Relaxed structures from a DFT study of an interstitial O2 molecule in amorphous In-Ga-Zn oxide (In:Ga:Zn = 2:1:1)

They can include metastable forms and reference structures, such as a clean host or a free molecule. Learned potentials proposed many of the starting structures, and made any amorphous part.

A periodic cell (Ga18In36O99Zn18), relaxed in r2SCAN:
171
Lattice="13.0108 0 0 0 13.0108 0 0 0 13.0108" pbc="T T T"
O 6.135 9.752 0.037
In 12.273 0.541 0.074
O 5.828 2.229 0.186
O 9.111 7.125 0.313
Zn 3.663 3.118 0.382
Zn 7.827 5.64 0.36
O 11.733 7.054 0.444
O 8.536 3.957 0.745
O 12.575 4.249 0.709
O 6.495 7.024 0.7
In 1.431 10.768 0.843
Zn 10.599 10.495 0.852
Ga 7.253 1.222 0.984
Zn 10.597 3.533 1.105
O 4.311 4.742 1.143
Ga 0.181 5.934 1.13
O 6.908 12.448 1.115
O 3.404 9.74 1.281
Zn 2.507 7.842 1.454
O 0.683 8.861 1.54
Zn 0.647 2.742 1.59
O 12.296 11.187 1.614
O 2.642 2.388 1.918
In 3.256 0.368 2.035
O 12.445 1.103 2.039
In 10.345 7.223 2.118
O 1.691 6.228 2.212
O 8.169 1.69 2.477
In 6.641 7.662 2.604
Zn 6.459 11.399 2.567
O 2.011 11.748 2.626
O 10.444 9.303 2.665
Ga 11.976 12.565 2.828
O 10.35 3.971 2.925
Ga 4.765 4.757 2.905
O 12.083 6.281 2.873
Zn 12.514 9.614 2.904
O 10.178 12.09 2.928
In 8.315 3.763 2.978
O 4.717 12.137 3.059
O 6.295 3.81 3.24
O 8.499 6.784 3.165
O 5.978 9.551 3.154
In 3.528 10.311 3.32
O 0.636 3.478 3.41
O 5.136 6.534 3.434
Zn 8.841 0.326 3.544
O 2.864 8.28 3.746
In 0.869 7.009 3.926
Ga 9.651 10.533 3.896
Ga 2.298 2.886 3.965
In 11.95 4.499 4.147
O 7.904 11.262 4.063
O 2.82 1.013 4.224
O 3.708 4.095 4.242
O 12.788 12.104 4.369
O 0.11 8.838 4.565
Ga 4.165 7.453 4.715
Zn 1.654 12.447 4.734
O 6.388 0.851 4.903
Zn 6.398 2.755 4.873
Ga 6.668 9.858 4.897
Ga 8.73 6.955 5.031
In 4.554 12.897 5.088
O 8.303 3.523 5.176
O 8.273 8.835 5.178
O 3.209 11.167 5.282
O 9.423 0.5 5.412
O 10.423 6.456 5.396
O 0.093 5.788 5.524
O 5.325 8.663 5.596
O 10.426 10.555 5.57
O 2.011 3.2 5.897
O 11.676 3.32 5.887
O 7.336 6.192 5.898
In 9.866 2.421 6.013
O 5.951 11.218 5.959
In 11.819 12.056 6.135
In 7.571 12.679 6.142
O 4.033 6.408 6.23
Ga 0.706 9.1 6.264
In 3.774 4.338 6.515
O 5.717 3.33 6.625
O 2.459 8.837 6.704
O 1.013 12.926 6.667
Ga 11.583 6.683 6.8
O 3.985 0.507 7.017
In 0.417 4.217 7.022
In 9.184 9.546 6.995
In 4.198 10.152 7.033
In 6.007 7.236 7.116
In 2.188 1.569 7.211
In 7.504 4.508 7.177
O 12.869 10.487 7.167
O 0.016 7.768 7.403
O 8.578 11.468 7.596
O 11.237 0.23 7.732
O 8.865 2.828 7.837
O 10.415 8.067 7.822
O 6.959 0.633 7.979
O 2.226 5.264 7.989
In 2.833 7.244 8
In 5.209 1.783 8.131
O 11.862 5.3 8.104
O 7.54 8.54 8.09
O 0.76 2.6 8.314
O 3.555 2.974 8.302
O 5.951 5.532 8.337
O 4.714 8.386 8.328
In 1.174 11.726 8.374
O 8.875 5.481 8.495
Ga 9.971 12.254 8.582
O 5.604 10.837 8.733
In 12.085 9.035 8.845
O 2.956 10.767 8.819
Zn 12.47 1.341 8.925
Zn 8.863 7.292 8.958
Ga 7.94 1.818 9.163
In 10.209 4.09 9.227
O 10.675 10.668 9.235
Zn 7.171 11.997 9.235
Ga 6.286 9.188 9.405
O 8.926 0.248 9.71
Zn 12.743 5.92 9.797
O 0.509 10.243 9.82
O 0.586 0.046 9.88
In 2.718 4 9.896
O 3.593 0.254 10.049
O 6.236 2.241 10.002
O 11.363 2.446 10.018
O 2.241 7.813 9.964
Ga 4.393 11.596 9.984
Zn 5.794 5.989 10.169
O 8.766 2.99 10.449
Ga 2.278 9.642 10.353
O 7.697 10.423 10.433
O 12.141 7.64 10.475
O 0.886 4.63 10.577
O 6.255 7.87 10.691
O 9.174 8.046 10.751
O 11.068 5.024 10.949
O 3.856 5.554 10.858
O 5.944 12.417 10.927
In 9.755 10.121 11.014
O 3.991 10.149 11.104
Zn 12.599 11.473 11.09
In 9.907 1.318 11.31
In 2.031 0.707 11.482
In 4.953 1.161 11.538
O 3.333 2.646 11.506
Ga 2.637 6.791 11.49
In 12.489 3.507 11.653
In 10.519 6.805 11.747
O 11.015 12.561 11.717
O 6.611 5.159 11.783
In 7.29 3.203 11.899
O 1.695 9.545 12.116
O 11.534 9.894 12.144
In 7.544 8.349 12.296
In 7.152 11.474 12.338
O 8.09 1.144 12.354
In 0.007 8.415 12.389
O 0.703 1.996 12.489
O 0.826 12.223 12.489
O 1.172 6.627 12.571
Ga 4.371 9.364 12.741
O 10.99 2.279 12.787
Zn 5.015 5.931 12.846
O 3.8 7.564 12.784
O 8.869 10.275 12.934
O 3.56 0.236 12.982

A periodic cell (Ga18In36O101Zn18, charge -1, net moment 1 μB), relaxed in r2SCAN:
173
Lattice="13.0108 0 0 0 13.0108 0 0 0 13.0108" pbc="T T T"
In 12.347 0.746 0.182
O 5.742 2.186 0.171
Zn 3.743 3.11 0.385
Zn 7.776 5.447 0.382
Zn 10.77 11.133 0.428
O 11.781 7.301 0.495
O 9.648 5.864 0.558
O 6.611 6.959 0.63
O 12.615 4.37 0.667
O 8.188 3.617 0.777
O 8.873 8.686 0.814
In 1.462 10.855 0.842
Zn 10.448 3.935 0.929
Ga 7.244 1.29 1.028
O 4.366 4.751 1.148
Ga 0.204 6.054 1.106
O 6.722 12.528 1.128
O 3.422 9.848 1.251
Zn 2.552 7.922 1.506
O 0.773 8.936 1.497
Zn 0.699 2.907 1.585
O 12.314 11.2 1.576
O 2.676 2.417 1.92
O 8.227 9.218 1.852
In 3.269 0.395 2.049
O 12.518 1.114 2.168
O 1.727 6.281 2.185
In 10.351 7.119 2.196
In 6.677 7.76 2.516
O 8.133 1.569 2.59
Zn 6.439 11.399 2.558
O 2.012 11.791 2.659
Zn 12.484 9.509 2.805
Ga 11.999 12.526 2.846
O 10.322 3.999 2.871
Ga 4.817 4.764 2.914
O 12.144 6.23 2.865
In 8.322 3.653 3.005
O 10.625 9.04 3.037
O 10.213 11.984 2.953
O 4.708 12.189 3.09
O 8.442 6.695 3.162
O 5.817 9.593 3.182
O 6.295 3.751 3.274
In 3.551 10.339 3.323
O 0.685 3.537 3.419
O 5.216 6.556 3.378
Zn 8.843 0.165 3.568
O 2.923 8.294 3.685
Ga 9.645 10.373 3.849
In 0.892 6.953 3.945
Ga 2.331 2.905 3.98
O 7.905 11.21 4.038
In 11.927 4.453 4.115
O 3.722 4.138 4.246
O 2.825 1.041 4.253
O 12.772 12.081 4.41
O 0.207 8.816 4.521
Ga 4.21 7.447 4.649
Zn 1.632 12.464 4.744
Zn 6.402 2.704 4.888
Ga 6.634 9.848 4.878
O 6.403 0.814 4.966
Ga 8.674 6.905 4.998
In 4.549 12.899 5.11
O 8.312 3.458 5.215
O 8.2 8.778 5.181
O 3.197 11.176 5.291
O 10.368 6.422 5.415
O 9.48 0.41 5.455
O 0.057 5.756 5.528
O 5.315 8.646 5.603
O 10.309 10.518 5.602
O 2.036 3.215 5.912
O 11.68 3.266 5.858
O 7.321 6.129 5.925
In 9.876 2.356 6.033
O 5.945 11.203 5.954
In 11.668 12.033 6.091
O 3.998 6.414 6.172
Ga 0.652 9.106 6.24
In 7.581 12.623 6.167
In 3.801 4.349 6.543
O 5.715 3.278 6.629
O 2.399 8.852 6.718
O 1.02 12.96 6.666
Ga 11.54 6.651 6.797
O 3.99 0.489 7.044
In 0.407 4.201 7.009
In 9.124 9.474 7.005
In 4.16 10.139 6.991
In 5.974 7.195 7.091
O 12.799 10.495 7.13
In 2.2 1.576 7.22
In 7.493 4.453 7.188
O 12.958 7.77 7.382
O 8.538 11.414 7.657
O 11.229 0.179 7.766
O 8.886 2.771 7.868
O 10.348 8.014 7.899
O 6.978 0.597 8.004
O 2.229 5.26 7.981
In 2.796 7.244 7.966
In 5.22 1.757 8.141
O 11.827 5.264 8.086
O 7.51 8.454 8.112
O 0.748 2.596 8.318
O 3.566 2.966 8.322
O 5.838 5.456 8.271
O 4.667 8.373 8.273
In 1.118 11.725 8.323
O 8.784 5.412 8.592
Ga 9.955 12.215 8.616
O 5.576 10.819 8.671
In 12.055 9.032 8.845
O 2.929 10.794 8.772
Zn 12.452 1.338 8.925
Zn 8.824 7.232 9.035
Ga 7.962 1.744 9.199
In 10.187 4.037 9.244
O 10.611 10.61 9.241
Zn 7.17 11.901 9.228
Ga 6.191 9.145 9.354
O 8.944 0.185 9.792
Zn 12.707 5.933 9.771
O 0.497 10.248 9.77
O 0.566 0.035 9.883
In 2.7 3.994 9.902
O 2.236 7.826 9.945
Ga 4.371 11.594 9.911
O 3.573 0.247 10.042
O 6.233 2.201 10.007
O 11.347 2.401 10.056
Zn 5.72 5.864 10.112
Ga 2.271 9.663 10.29
O 7.579 10.202 10.442
O 8.752 2.934 10.491
O 0.876 4.652 10.543
O 12.092 7.643 10.483
O 6.094 7.757 10.57
O 5.943 12.39 10.847
O 11.104 5.017 10.882
O 3.818 5.543 10.893
O 9.098 7.868 10.985
In 9.669 9.97 10.973
O 4.02 10.12 11.01
Zn 12.638 11.558 11.083
In 9.886 1.324 11.432
In 2.021 0.737 11.481
In 4.922 1.092 11.546
O 3.342 2.632 11.498
Ga 2.643 6.836 11.49
In 12.49 3.547 11.646
O 6.564 5.113 11.733
In 7.183 3.139 11.852
In 10.593 6.702 11.882
O 11.114 12.685 11.926
O 11.563 9.995 11.959
In 7.287 8.316 12.139
O 1.721 9.66 12.066
In 0.024 8.532 12.343
In 7.151 11.62 12.344
O 8.014 1.032 12.361
O 0.765 2.113 12.513
O 1.148 6.708 12.519
O 0.815 12.321 12.522
Ga 4.325 9.451 12.705
O 9.042 10.923 12.693
O 10.964 2.43 12.841
Zn 5.011 5.94 12.826
O 3.822 7.614 12.786
O 3.526 0.19 12.981
O 6.112 9.816 12.985

A periodic cell (Ga18In36O101Zn18, charge -1, net moment 1 μB), relaxed in HSE06:
173
Lattice="13.0108 0 0 0 13.0108 0 0 0 13.0108" pbc="T T T"
In 12.361 0.755 0.162
O 5.754 2.168 0.159
Zn 3.754 3.078 0.397
Zn 7.793 5.449 0.389
Zn 10.781 11.152 0.39
O 11.784 7.304 0.492
O 9.663 5.873 0.561
O 6.612 6.952 0.634
O 12.63 4.363 0.658
O 8.201 3.627 0.789
O 8.867 8.656 0.777
In 1.459 10.855 0.838
Zn 10.435 3.922 0.932
Ga 7.234 1.241 1.004
Ga 0.192 6.053 1.087
O 6.709 12.489 1.088
O 4.363 4.731 1.161
O 3.421 9.871 1.239
Zn 2.538 7.947 1.549
O 0.76 8.957 1.484
Zn 0.693 2.901 1.595
O 12.304 11.222 1.578
O 8.242 9.213 1.776
O 2.668 2.401 1.931
In 3.265 0.389 2.056
O 12.522 1.12 2.138
O 1.677 6.309 2.201
In 10.343 7.146 2.189
In 6.668 7.767 2.506
O 8.089 1.528 2.576
Zn 6.447 11.421 2.574
O 2.024 11.786 2.649
Zn 12.483 9.526 2.805
Ga 12.007 12.548 2.846
O 10.308 3.927 2.88
Ga 4.824 4.764 2.922
O 12.091 6.198 2.858
In 8.311 3.587 2.997
O 10.617 9.065 3.038
O 10.233 12.021 3.002
O 4.707 12.196 3.098
O 8.445 6.775 3.166
O 5.848 9.589 3.182
O 6.302 3.763 3.286
In 3.565 10.352 3.314
O 0.683 3.531 3.429
O 5.217 6.56 3.373
Zn 8.832 0.171 3.602
O 2.964 8.327 3.661
In 0.806 6.917 3.943
Ga 9.673 10.411 3.878
Ga 2.334 2.901 3.977
O 7.918 11.208 4.024
In 11.91 4.409 4.1
O 3.725 4.127 4.244
O 2.827 1.039 4.255
O 12.782 12.122 4.413
O 0.228 8.799 4.517
Ga 4.218 7.461 4.643
Zn 1.647 12.464 4.753
Zn 6.384 2.723 4.91
Ga 6.649 9.858 4.88
O 6.369 0.83 4.999
Ga 8.673 6.94 5.001
In 4.539 12.902 5.121
O 8.297 3.466 5.215
O 8.206 8.805 5.221
O 3.219 11.172 5.294
O 10.356 6.46 5.43
O 9.399 0.451 5.485
O 0.028 5.729 5.517
O 5.325 8.653 5.601
O 10.325 10.543 5.631
O 11.646 3.261 5.848
O 2.035 3.221 5.91
O 7.335 6.145 5.928
In 9.843 2.374 6.04
O 5.955 11.208 5.954
In 11.736 12 6.115
O 4.021 6.413 6.159
Ga 0.668 9.074 6.243
In 7.548 12.65 6.201
In 3.779 4.358 6.534
O 5.7 3.316 6.649
O 2.41 8.826 6.721
O 1.045 12.945 6.685
Ga 11.517 6.65 6.812
O 3.988 0.536 7.041
In 0.389 4.195 6.994
In 9.129 9.492 7.023
In 4.165 10.124 6.988
In 5.985 7.2 7.082
O 12.847 10.479 7.13
In 2.194 1.588 7.211
In 7.498 4.476 7.189
O 12.934 7.769 7.376
O 8.525 11.421 7.662
O 11.242 0.137 7.761
O 8.863 2.784 7.871
O 10.347 8.034 7.908
O 6.955 0.607 8.025
O 2.242 5.273 7.963
In 2.831 7.238 7.971
In 5.216 1.794 8.138
O 11.827 5.259 8.08
O 7.517 8.452 8.111
O 0.716 2.583 8.264
O 3.548 2.976 8.334
O 5.881 5.484 8.279
O 4.68 8.37 8.258
In 1.141 11.72 8.336
O 8.81 5.411 8.581
Ga 9.948 12.207 8.609
O 5.572 10.808 8.68
In 12.056 9.029 8.85
O 2.935 10.781 8.772
Zn 12.449 1.327 8.925
Zn 8.832 7.232 9.028
Ga 7.954 1.75 9.206
O 10.593 10.594 9.236
Zn 7.162 11.903 9.236
In 10.178 4.034 9.258
Ga 6.207 9.139 9.344
O 8.956 0.201 9.777
Zn 12.705 5.923 9.767
O 0.501 10.241 9.759
O 0.582 0.03 9.878
In 2.713 3.996 9.921
O 2.26 7.822 9.943
Ga 4.374 11.578 9.921
O 6.227 2.202 10.012
O 11.341 2.406 10.045
O 3.572 0.219 10.075
Zn 5.724 5.852 10.124
Ga 2.269 9.654 10.29
O 7.579 10.185 10.438
O 8.749 2.936 10.492
O 0.873 4.623 10.518
O 12.092 7.64 10.481
O 6.093 7.751 10.557
O 11.107 5.019 10.884
O 3.812 5.545 10.903
O 5.946 12.379 10.863
O 9.103 7.859 10.995
In 9.666 9.958 10.971
O 4.002 10.12 11.024
Zn 12.656 11.557 11.083
In 9.893 1.326 11.425
In 2.034 0.733 11.491
In 4.928 1.088 11.538
O 3.351 2.626 11.492
Ga 2.644 6.844 11.499
In 12.49 3.546 11.64
O 6.569 5.097 11.748
In 7.2 3.132 11.87
In 10.601 6.699 11.884
O 11.565 9.991 11.944
O 11.135 12.703 11.918
In 7.278 8.273 12.121
O 1.702 9.658 12.059
In 0.019 8.531 12.339
In 7.133 11.55 12.333
O 8.035 1.07 12.358
O 0.764 2.106 12.477
O 1.138 6.706 12.506
O 0.83 12.322 12.527
Ga 4.316 9.433 12.706
O 9.049 10.958 12.65
O 10.976 2.434 12.822
Zn 5.006 5.922 12.844
O 3.81 7.605 12.803
O 3.53 0.231 12.998
O 6.108 9.767 12.96

A periodic cell (Ga18In36O101Zn18, charge -2), relaxed in r2SCAN:
173
Lattice="13.0108 0 0 0 13.0108 0 0 0 13.0108" pbc="T T T"
O 6.13 9.861 0.004
In 12.242 0.603 0.083
O 5.712 2.213 0.167
Zn 3.734 3.131 0.397
Zn 7.789 5.436 0.377
O 9.675 5.766 0.508
O 11.79 7.253 0.46
O 12.608 4.33 0.655
O 6.633 6.958 0.655
O 8.111 3.581 0.796
In 1.45 10.835 0.84
Zn 10.475 3.895 0.929
O 8.942 8.607 0.875
Zn 10.569 10.509 0.91
Ga 7.258 1.375 1.041
Ga 0.192 6.014 1.101
O 4.359 4.776 1.157
O 6.708 12.606 1.156
O 3.422 9.849 1.252
Zn 2.561 7.897 1.503
O 0.797 8.9 1.511
Zn 0.63 2.787 1.557
O 12.332 11.159 1.604
O 2.66 2.403 1.906
In 3.269 0.382 2.045
O 8.195 9.317 1.961
O 12.442 1.065 2.055
In 10.301 7.169 2.092
O 1.714 6.253 2.18
In 6.788 7.809 2.526
Zn 6.432 11.367 2.502
O 8.124 1.599 2.63
O 2.005 11.774 2.668
O 12.104 6.25 2.844
O 10.677 9.174 2.814
Ga 11.946 12.507 2.811
O 10.335 3.904 2.868
Ga 4.832 4.806 2.918
Zn 12.592 9.552 2.875
O 10.158 11.943 2.894
In 8.316 3.7 3.01
O 4.704 12.191 3.085
O 8.489 6.596 3.165
O 5.768 9.607 3.203
O 6.284 3.765 3.294
In 3.558 10.327 3.326
O 0.648 3.482 3.383
O 5.28 6.593 3.375
Zn 8.819 0.149 3.543
O 2.921 8.266 3.698
Ga 9.551 10.317 3.786
Ga 2.322 2.914 3.937
In 0.884 6.949 3.925
In 11.923 4.465 4.082
O 7.865 11.235 4.066
O 2.819 1.047 4.237
O 3.691 4.182 4.218
O 12.725 12.14 4.396
Ga 4.246 7.45 4.645
O 0.204 8.803 4.554
Zn 1.612 12.461 4.719
Zn 6.403 2.713 4.903
Ga 6.607 9.87 4.876
O 6.393 0.825 4.995
Ga 8.684 6.877 4.989
O 8.199 8.774 5.117
In 4.539 12.898 5.102
O 8.3 3.493 5.216
O 3.199 11.163 5.292
O 9.495 0.405 5.439
O 10.385 6.452 5.416
O 0.065 5.758 5.505
O 10.302 10.462 5.521
O 5.32 8.656 5.629
O 11.655 3.297 5.838
O 2.028 3.218 5.881
O 7.327 6.151 5.943
In 9.862 2.369 5.995
O 5.936 11.208 5.987
In 11.607 12.013 6.066
O 4.031 6.418 6.177
In 7.584 12.622 6.174
Ga 0.665 9.102 6.27
In 3.777 4.351 6.519
O 5.699 3.302 6.642
O 1.033 12.935 6.63
Ga 11.54 6.668 6.805
O 2.409 8.862 6.755
O 3.965 0.494 7.029
In 0.393 4.205 6.982
In 9.12 9.471 6.967
In 4.174 10.149 7.019
In 5.989 7.218 7.119
O 12.779 10.494 7.126
In 2.168 1.575 7.194
In 7.484 4.475 7.208
O 12.964 7.769 7.395
O 8.585 11.414 7.641
O 11.248 0.138 7.776
O 8.87 2.79 7.837
O 10.352 8.034 7.883
O 6.951 0.6 7.992
O 2.233 5.27 7.97
In 2.83 7.243 7.984
In 5.183 1.747 8.147
O 11.835 5.279 8.076
O 7.528 8.482 8.124
O 0.702 2.591 8.258
O 3.533 2.965 8.311
O 5.873 5.492 8.313
O 4.692 8.382 8.317
In 1.126 11.723 8.302
O 8.806 5.455 8.583
O 5.611 10.826 8.714
Ga 9.979 12.202 8.66
O 2.942 10.802 8.79
In 12.041 9.032 8.854
Zn 12.455 1.319 8.951
Zn 8.847 7.275 9.071
Ga 7.934 1.769 9.16
In 10.192 4.059 9.214
O 10.631 10.608 9.31
Zn 7.196 11.93 9.272
Ga 6.251 9.173 9.411
O 0.671 0.074 9.825
O 8.894 0.199 9.752
Zn 12.729 5.916 9.774
O 0.494 10.254 9.775
In 2.719 4 9.911
Ga 4.398 11.601 9.944
O 3.614 0.26 10.044
O 6.213 2.211 9.991
O 11.33 2.434 10.002
O 2.251 7.834 9.951
Zn 5.749 5.935 10.147
Ga 2.28 9.672 10.299
O 8.727 2.962 10.451
O 0.874 4.607 10.533
O 12.119 7.636 10.473
O 7.641 10.263 10.491
O 6.177 7.809 10.649
O 11.125 5.013 10.859
O 3.833 5.565 10.872
O 5.957 12.396 10.897
O 9.145 7.93 10.991
O 4.021 10.132 11.035
In 9.719 10.083 11.099
Zn 12.611 11.485 11.083
In 9.855 1.344 11.371
In 2.004 0.721 11.472
O 3.318 2.634 11.513
Ga 2.665 6.848 11.498
O 11.191 12.77 11.534
In 4.911 1.086 11.576
In 12.476 3.505 11.635
O 6.567 5.124 11.743
In 7.158 3.145 11.824
In 10.586 6.691 11.852
O 1.725 9.625 12.069
O 11.551 9.953 12.132
In 7.389 8.373 12.25
In 0.038 8.494 12.343
O 7.997 1.077 12.354
In 7.202 11.672 12.4
O 0.695 2.031 12.512
O 1.171 6.674 12.518
O 0.804 12.262 12.486
Ga 4.359 9.46 12.723
O 10.929 2.393 12.813
O 3.84 7.621 12.797
O 9.13 11.116 12.776
Zn 5.045 5.97 12.86
O 3.498 0.165 12.977

A periodic cell (Ga18In36O101Zn18, charge -2), relaxed in HSE06:
173
Lattice="13.0108 0 0 0 13.0108 0 0 0 13.0108" pbc="T T T"
In 12.255 0.625 0.067
O 5.727 2.187 0.157
Zn 3.745 3.098 0.409
Zn 7.796 5.436 0.375
O 9.68 5.783 0.495
O 11.785 7.262 0.458
O 12.613 4.331 0.648
O 6.622 6.94 0.655
O 8.134 3.594 0.798
O 8.919 8.585 0.839
In 1.446 10.832 0.845
Zn 10.448 3.892 0.92
Zn 10.575 10.53 0.896
Ga 7.245 1.309 1.013
Ga 0.174 6.019 1.087
O 6.698 12.554 1.112
O 4.353 4.755 1.169
O 3.422 9.867 1.244
Zn 2.552 7.919 1.547
O 0.786 8.914 1.503
Zn 0.63 2.791 1.56
O 12.329 11.168 1.621
O 2.655 2.386 1.919
O 8.173 9.283 1.884
O 12.445 1.069 2.032
In 3.267 0.375 2.055
In 10.278 7.193 2.075
O 1.667 6.278 2.192
In 6.78 7.814 2.512
Zn 6.445 11.381 2.522
O 8.081 1.561 2.605
O 2.022 11.768 2.664
O 12.052 6.235 2.838
O 10.647 9.204 2.809
Ga 11.961 12.527 2.815
O 10.314 3.865 2.867
Ga 4.837 4.807 2.925
Zn 12.578 9.55 2.872
O 10.178 11.986 2.931
In 8.302 3.635 2.996
O 4.709 12.202 3.095
O 8.494 6.659 3.17
O 5.787 9.61 3.212
O 6.287 3.773 3.3
In 3.581 10.338 3.319
O 0.646 3.479 3.389
O 5.283 6.598 3.37
Zn 8.816 0.167 3.579
O 2.957 8.295 3.677
Ga 9.592 10.372 3.823
Ga 2.324 2.912 3.933
In 0.806 6.922 3.921
In 11.905 4.431 4.059
O 7.883 11.235 4.055
O 2.822 1.044 4.243
O 3.694 4.172 4.216
O 12.738 12.188 4.404
Ga 4.256 7.463 4.64
O 0.221 8.792 4.55
Zn 1.633 12.46 4.727
Zn 6.386 2.731 4.921
Ga 6.624 9.877 4.882
O 6.364 0.839 5.025
Ga 8.685 6.909 4.989
In 4.534 12.9 5.114
O 8.286 3.499 5.21
O 8.21 8.802 5.153
O 3.226 11.16 5.295
O 10.375 6.495 5.437
O 9.416 0.452 5.465
O 0.043 5.732 5.487
O 5.331 8.662 5.631
O 10.331 10.495 5.553
O 11.622 3.297 5.818
O 2.028 3.226 5.877
O 7.344 6.167 5.949
In 9.832 2.391 6.003
O 5.951 11.212 5.99
In 11.698 11.985 6.1
O 4.055 6.418 6.165
In 7.559 12.647 6.203
Ga 0.684 9.072 6.272
In 3.755 4.363 6.511
O 5.684 3.338 6.657
O 1.056 12.919 6.653
Ga 11.514 6.672 6.827
O 2.423 8.833 6.751
O 3.966 0.539 7.026
In 0.372 4.199 6.959
In 9.127 9.488 6.979
In 4.182 10.131 7.016
In 5.999 7.221 7.11
O 12.835 10.478 7.134
In 2.165 1.586 7.18
In 7.491 4.498 7.208
O 12.943 7.769 7.391
O 8.576 11.417 7.644
O 11.258 0.103 7.772
O 8.846 2.806 7.84
O 10.355 8.061 7.895
O 6.932 0.61 8.008
O 2.248 5.283 7.95
In 2.864 7.237 7.989
In 5.185 1.787 8.136
O 11.836 5.274 8.069
O 7.536 8.483 8.118
O 0.669 2.576 8.197
O 3.517 2.971 8.324
O 5.914 5.516 8.318
O 4.704 8.377 8.305
In 1.153 11.726 8.328
O 8.832 5.455 8.572
O 5.609 10.813 8.724
Ga 9.974 12.193 8.653
O 2.949 10.784 8.785
In 12.051 9.035 8.859
Zn 12.454 1.314 8.95
Zn 8.853 7.276 9.062
Ga 7.928 1.774 9.167
In 10.184 4.058 9.231
O 10.631 10.605 9.317
Zn 7.19 11.936 9.278
Ga 6.274 9.168 9.403
O 8.906 0.212 9.735
O 0.68 0.076 9.832
Zn 12.731 5.908 9.768
O 0.497 10.255 9.776
In 2.733 3.998 9.93
O 2.268 7.831 9.949
O 6.207 2.208 9.994
O 11.328 2.442 9.994
Ga 4.401 11.582 9.954
O 3.603 0.224 10.082
Zn 5.753 5.923 10.156
Ga 2.275 9.662 10.302
O 8.724 2.96 10.453
O 0.873 4.579 10.507
O 12.125 7.638 10.47
O 7.652 10.258 10.481
O 6.194 7.801 10.633
O 11.131 5.019 10.858
O 3.824 5.567 10.879
O 5.959 12.383 10.909
O 9.153 7.919 10.992
O 3.999 10.128 11.045
In 9.72 10.06 11.096
Zn 12.615 11.486 11.099
In 9.862 1.345 11.363
In 2.012 0.715 11.487
O 3.329 2.626 11.509
Ga 2.658 6.852 11.505
O 11.199 12.785 11.548
In 4.913 1.077 11.567
In 12.477 3.509 11.631
In 7.173 3.132 11.841
O 6.562 5.098 11.752
In 10.597 6.693 11.849
O 1.708 9.625 12.068
O 11.55 9.948 12.128
In 7.385 8.325 12.243
O 8.018 1.097 12.346
In 0.036 8.495 12.344
In 7.186 11.592 12.385
O 0.699 2.035 12.487
O 1.152 6.668 12.502
O 0.811 12.266 12.504
Ga 4.341 9.44 12.721
O 10.938 2.404 12.791
O 3.821 7.611 12.809
O 9.13 11.109 12.751
Zn 5.033 5.95 12.873
O 3.501 0.203 12.996
O 6.12 9.81 12.972
